Relaxed structures from a DFT study of an O vacancy near the interface of HfO2/SiO2 on Si0.75Ge0.25(001) strained to Si

They can include metastable forms and reference structures, such as a clean host or a free molecule. Learned potentials proposed many of the starting structures, and made any amorphous part.

A reaction's end (ClGe22H5Hf33O129Si100), relaxed in HSE06:
290
Lattice="10.8885 0 0 0 10.8885 0 1.0626 -0.3853 38.1647" pbc="T T T"
O 2.847 2.759 0.136
Si 4.055 3.851 0.232
O 8.316 8.136 0.176
Si 9.485 9.262 0.201
Si 1.602 1.737 0.343
Si 2.007 7.059 0.289
Si 4.075 9.393 0.286
Si 7.209 6.978 0.406
Si 7.504 1.794 0.497
Si 9.139 3.56 0.502
Si 0.252 8.133 1.501
Si 8.526 0.046 1.637
Ge 2.835 0.053 1.558
Si 5.684 2.77 1.62
Si 3.078 5.507 1.635
Ge 5.59 8.177 1.634
Ge 8.304 5.384 1.742
Ge 0.067 2.746 1.773
Si 4.303 1.372 2.945
Ge 1.561 4.214 2.989
Si 9.816 6.786 2.959
Si 1.522 9.515 2.973
Ge 7.024 9.614 2.965
Si 6.918 4.088 3.142
Si 4.338 6.801 3.112
Si 9.769 1.286 3.18
Ge 2.933 2.737 4.349
Ge 8.406 8.156 4.339
Si 5.619 0.038 4.372
Si 8.351 2.71 4.425
Si 0.205 5.504 4.43
Si 2.916 8.197 4.367
Si 5.653 5.472 4.515
Si 0.264 10.839 4.469
Si 6.98 1.365 5.746
Si 1.569 6.852 5.746
Si 1.592 1.368 5.797
Si 4.258 4.104 5.777
Si 9.739 4.094 5.772
Si 7.046 6.83 5.819
Si 4.289 9.547 5.762
Si 9.743 9.517 5.765
Ge 8.361 0.002 7.126
Ge 5.613 2.715 7.13
Si 2.971 0.044 7.154
Si 0.213 2.732 7.15
Ge 2.907 5.482 7.15
Si 8.415 5.47 7.16
Ge 11.071 8.146 7.157
Si 5.66 8.195 7.157
Si 9.74 1.37 8.513
Si 1.546 4.106 8.537
Ge 6.999 4.118 8.524
Si 4.319 6.819 8.531
Ge 1.57 9.569 8.525
Si 4.296 1.372 8.574
Si 9.727 6.799 8.585
Si 7.012 9.537 8.551
Si 5.696 0.032 9.918
Si 11.039 0.004 9.895
Ge 8.355 2.696 9.933
Si 2.954 2.796 9.884
Si 5.631 5.465 9.925
Si 11.099 5.452 9.933
Ge 2.962 8.177 9.937
Si 8.363 8.181 9.925
Si 1.561 1.397 11.107
Si 4.315 4.116 11.344
Si 9.704 4.115 11.256
Si 1.563 6.81 11.313
Si 6.982 6.825 11.264
Si 9.695 9.541 11.33
Si 4.37 9.57 11.264
Si 6.997 1.344 11.39
Ge 2.966 0.115 12.488
Ge 11.061 2.665 12.505
Si 2.979 5.534 12.684
Ge 8.327 5.469 12.668
Ge 5.674 8.184 12.717
Si 11.101 8.193 12.66
Si 8.34 -0.03 12.777
Si 5.653 2.731 12.759
Ge 1.563 4.072 13.854
Si 1.654 9.604 13.851
Si 9.779 1.32 14.013
Si 9.758 6.825 14.041
Si 4.284 1.328 14.073
Si 7.025 4.072 14.157
Si 4.21 6.948 14.171
Ge 6.983 9.534 14.32
Si 2.635 2.508 15.213
Si 10.929 5.203 15.222
Si 0.539 0.193 15.254
Si 8.747 2.924 15.327
Si 5.788 5.707 15.367
Si 3.231 8.794 15.373
Si 5.038 10.429 15.426
H 7.078 6.779 15.524
Si 8.309 7.899 15.556
O 1.561 1.384 15.704
O 9.82 4.096 15.749
H 0.8 5.824 16.321
O 3.063 3.337 16.531
O 11.119 10.266 16.634
O 8.281 2.107 16.652
H 5.321 -0.027 16.819
O 2.393 8.692 16.79
O 5.331 5.603 16.902
O 8.762 7.934 17.11
Si 1.206 9.424 17.655
O 6.52 3.538 17.751
Si 7.895 2.734 18.112
Si 2.642 3.421 18.101
O 10.094 5.923 18.14
O 1.124 4.027 18.231
Si 5.439 4.649 18.229
O 11.12 8.318 18.305
Si 9.747 7.479 18.371
O 9.251 3.518 18.561
O 2.734 1.949 18.722
O 3.922 4.263 18.668
Si 10.539 4.503 18.816
O 1.869 10.363 18.771
O 7.425 1.661 19.181
Cl 4.772 8.171 19.162
O 6.168 5.355 19.452
Si 2.079 0.817 19.671
O 8.986 7.727 19.777
O 0.614 1.398 20.062
O 6.748 10.213 20.191
O 10.702 4.718 20.381
O 9.181 0.4 20.54
Si 7.575 0.664 20.454
O 2.938 0.57 20.995
Si 6.386 5.105 21.033
Si 10.44 1.106 21.223
Hf 5.846 8.778 21.215
O 7.819 4.472 21.379
Si 9.111 7.995 21.388
O 5.232 4.098 21.587
O 6.29 6.588 21.676
O 10.266 8.96 21.791
O 7.144 1.316 21.851
O 3.25 5.758 21.857
Hf 9.722 4.489 22.04
O 10.082 2.452 22.111
O 7.715 8.508 22.101
O 9.28 6.583 22.224
O 2.811 3.139 22.327
O 1.557 7.72 22.29
O 4.171 8.233 22.26
Si 3.859 4.346 22.371
O 11.059 0.285 22.47
Si 2.995 7.168 22.589
O 5.259 10.37 22.681
Hf 3.163 0.987 22.934
O 11.296 4.844 23.329
Hf 0.666 9.228 23.281
Hf 7.514 6.641 23.467
O 2.54 9.965 23.472
Hf 6.525 0.836 23.66
O 4.868 1.977 23.746
O 1.604 1.794 23.909
O 3.826 4.565 24.026
O 6.461 4.987 24.003
Hf 10.442 1.527 24.121
O 8.856 4.848 24.112
O 8.42 1.967 24.205
Hf 4.465 9.167 24.24
Hf 1.831 3.804 24.349
O 3.292 7.144 24.256
O 5.86 7.558 24.291
O 11.444 7.812 24.813
Hf 10.405 6.027 24.906
O 8.694 7.418 24.944
O 10.624 10.581 24.883
O 6.253 10.107 24.989
O 3.737 0.323 25.223
Hf 7.504 3.583 25.172
Hf 5.024 5.881 25.178
O 10.995 3.052 25.422
O 6.55 1.638 25.678
O 1.342 5.463 25.659
Hf 4.521 2.184 25.864
O 2.697 3.001 26.078
O 5.583 3.981 26.117
Hf 2.145 7.298 26.164
O 3.689 8.763 26.161
O 6.681 6.239 26.527
O 3.739 6.001 26.696
O 8.6 9.74 26.679
O 9.746 5.973 26.778
Hf 6.82 -0.263 26.865
Hf 8.276 7.554 26.938
Hf 10.52 10.402 26.937
O 1.446 0.752 27.007
O 1.264 9.096 27.031
Hf 3.017 10.449 27.044
O 7.973 3.718 27.079
O 9.925 1.431 27.197
Hf 0.929 2.692 27.32
O 4.674 0.882 27.515
O 6.476 8.818 27.711
Hf 6.496 4.884 28.071
O 1.934 6.886 28.244
O 9.96 7.904 28.186
O 7.247 1.098 28.327
O 10.368 3.883 28.369
Hf 8.857 2.461 28.527
O 2.219 3.772 28.499
O 4.89 3.653 28.654
Hf 3.364 5.455 28.662
O 8.01 6.135 28.735
Hf 9.939 5.832 28.902
O 5.204 6.378 29.025
O 2.767 9.692 29.017
O 10.612 10.304 29.026
Hf 0.821 8.484 29.124
Hf 5.58 1.835 29.351
O 0.918 1.839 29.53
Hf 5.757 8.32 29.539
O 7.283 3.416 29.573
O 5.384 10.464 29.825
O 3.717 1.479 30.074
O 11.046 6.914 30.281
O 9.253 1.831 30.428
Hf 2.353 2.946 30.364
O 7.37 8.215 30.529
O 2.884 5.084 30.555
Hf 10.882 0.458 30.733
Hf 3.58 10.336 30.673
O 9.532 4.603 30.935
O 0.913 9.331 31.038
O 4.401 8.455 31.058
O 5.851 2.449 31.414
Hf 7.918 3.199 31.547
O 1.94 0.814 31.776
O 1.062 3.654 31.836
Si 10.58 4.459 32.139
Si 7.709 8.389 32.093
O 3.509 3.36 32.233
O 7.072 4.883 32.253
Hf 11.156 7.832 32.279
O 9.88 0.061 32.441
O 2.392 7.184 32.428
O 9.166 7.827 32.359
O 7.46 9.927 32.5
Hf 2.51 5.156 32.614
Si 4.827 2.566 32.675
O 7.824 1.683 32.816
O 11.235 5.781 32.781
O 6.508 7.56 32.907
O 3.215 9.812 32.873
Si 8.416 0.219 33.09
O 4.244 1.099 33.076
O 4.734 5.925 33.112
Hf 4.057 7.926 33.104
Si 2.741 0.443 33.157
Si 6.381 5.913 33.245
O 9.788 3.551 33.262
O 5.428 3.282 34.017
O 11.194 8.677 34.091
O 1.921 0.755 34.48
O 2.438 5.173 34.588
O 8.276 0.037 34.72
O 7.194 5.823 34.664
Si 9.991 3.403 34.907
O 3.429 7.588 34.981
O 11.515 2.856 35.271
O 9.273 7.431 35.425
O 3.492 2.5 35.525
O 8.809 2.47 35.459
Si 5.115 2.758 35.535
O 9.632 4.875 35.461
Si 10.77 8.105 35.519
Si 1.96 1.924 35.603
Si 8.491 6.031 35.62
Si 2.454 6.429 35.591
Si 7.814 1.21 35.719
O 6.204 1.539 35.681
O 11.841 6.963 35.91
O 5.446 3.747 36.799
O 10.813 9.181 36.778
O 1.872 1.228 37.069
O 2.863 5.857 37.071
O 7.868 5.974 37.125
O 8.113 0.748 37.236
H 5.792 9.585 37.251
H 10.71 3.621 37.36
O 4.014 7.921 37.994
